Relaxed structures: Fm-3m Pt(110) on P-4m2 Si3Ge(112) [diamond structure (110)]

4 cells of Pt(110) on 1 of Si3Ge(112), with [1-10] along [1-10]; the film is strained by −1.5% and −1.7% in the plane and +2.9% along its normal. The learned potential PET-MAD placed the film on the substrate, for up to three pairs of terminations. DFT then relaxed up to 6 Å on each side of the interface, with the rest of the substrate held and the rest of the film rigid, and the same atoms of each slab alone.

The interface (Ge12H4Pt36Si36), relaxed in r2SCAN+rVV10:
88
Lattice="5.4703 0 0 0 7.7543 0 0 0 50.4" pbc="T T F"
H 3.625 5.804 7.44
H 3.58 1.839 7.47
H 0.528 3.796 7.455
H 0.485 7.722 7.482
Si 2.723 1.865 8.696
Si 1.407 3.798 8.663
Ge 2.717 5.775 8.68
Si 1.353 7.719 8.699
Si 4.115 1.853 10.583
Ge 0.006 3.818 10.592
Si 4.096 5.774 10.619
Si 5.467 7.686 10.611
Ge 2.735 1.874 12.535
Si 2.737 5.747 12.54
Si 1.374 7.663 12.516
Si 1.366 3.836 12.558
Si 4.103 1.885 14.491
Si 0 3.805 14.472
Si 4.103 5.724 14.453
Ge 0 7.682 14.472
Si 2.735 1.875 16.41
Si 1.368 3.794 16.391
Ge 2.735 5.752 16.41
Si 1.368 7.71 16.43
Si 4.103 1.865 18.33
Ge 0 3.823 18.349
Si 0 7.7 18.349
Si 4.103 5.781 18.368
Ge 2.735 1.893 20.288
Si 1.368 3.851 20.307
Si 2.735 5.77 20.288
Si 1.368 7.69 20.268
Si 4.103 1.922 22.245
Si 0 3.841 22.226
Si 4.103 5.76 22.207
Ge 0 7.718 22.226
Si 1.368 3.831 24.145
Si 2.735 1.911 24.165
Ge 2.735 5.789 24.165
Si 1.368 7.746 24.184
Si 5.436 7.717 26.043
Si 4.104 1.89 26.115
Ge 5.442 3.853 26.053
Si 4.066 5.805 26.205
Si 1.398 3.862 27.925
Si 1.398 7.703 27.86
Ge 2.812 1.899 28.158
Si 2.706 5.79 28.195
Ge 0.25 0.74 29.745
Si 0.302 3.161 29.825
Si 3.072 5.796 30.627
Si 3.038 1.897 30.733
Pt 1.686 3.874 31.546
Pt 4.368 3.897 31.475
Pt 4.365 7.658 31.516
Pt 1.68 7.692 31.555
Pt 0.294 5.78 33.041
Pt 0.3 1.907 33.063
Pt 3.042 1.906 33.143
Pt 3.034 5.782 33.137
Pt 1.66 3.843 34.525
Pt 4.41 3.841 34.507
Pt 1.658 7.725 34.529
Pt 4.411 7.725 34.514
Pt 0.29 1.909 35.946
Pt 0.289 5.781 35.939
Pt 3.029 1.906 35.968
Pt 3.028 5.784 35.954
Pt 1.656 3.845 37.387
Pt 4.391 3.845 37.387
Pt 1.656 7.722 37.387
Pt 4.391 7.722 37.387
Pt 0.289 1.907 38.795
Pt 3.024 1.907 38.795
Pt 0.289 5.784 38.795
Pt 3.024 5.784 38.795
Pt 1.658 3.846 40.229
Pt 4.393 3.846 40.229
Pt 1.658 7.723 40.229
Pt 4.393 7.723 40.229
Pt 0.293 1.907 41.732
Pt 3.029 1.907 41.732
Pt 0.293 5.784 41.732
Pt 3.029 5.784 41.732
Pt 1.665 3.846 42.98
Pt 4.4 3.846 42.98
Pt 1.665 7.723 42.98
Pt 4.4 7.723 42.98

The strained slab of Fm-3m Pt(110) alone (Pt36), relaxed in r2SCAN+rVV10:
36
Lattice="5.4703 0 0 0 7.7543 0 0 0 25.6" pbc="T T F"
Pt 1.665 3.842 7.248
Pt 4.4 3.842 7.248
Pt 1.665 7.719 7.248
Pt 4.4 7.719 7.248
Pt 0.295 1.903 8.497
Pt 3.03 1.903 8.497
Pt 0.295 5.78 8.497
Pt 3.03 5.78 8.497
Pt 1.658 3.841 9.987
Pt 4.393 3.841 9.987
Pt 1.658 7.718 9.987
Pt 4.393 7.718 9.987
Pt 0.289 1.903 11.392
Pt 3.024 1.903 11.392
Pt 0.289 5.78 11.392
Pt 3.024 5.78 11.392
Pt 1.656 3.841 12.805
Pt 4.391 3.841 12.805
Pt 1.656 7.719 12.805
Pt 4.391 7.719 12.805
Pt 0.29 1.904 14.213
Pt 3.025 1.904 14.213
Pt 0.29 5.781 14.213
Pt 3.025 5.781 14.213
Pt 1.659 3.843 15.647
Pt 4.394 3.843 15.647
Pt 1.659 7.72 15.647
Pt 4.394 7.72 15.647
Pt 0.294 1.904 17.15
Pt 3.029 1.904 17.15
Pt 0.294 5.781 17.15
Pt 3.029 5.781 17.15
Pt 1.665 3.843 18.398
Pt 4.401 3.843 18.398
Pt 1.665 7.72 18.398
Pt 4.401 7.72 18.398
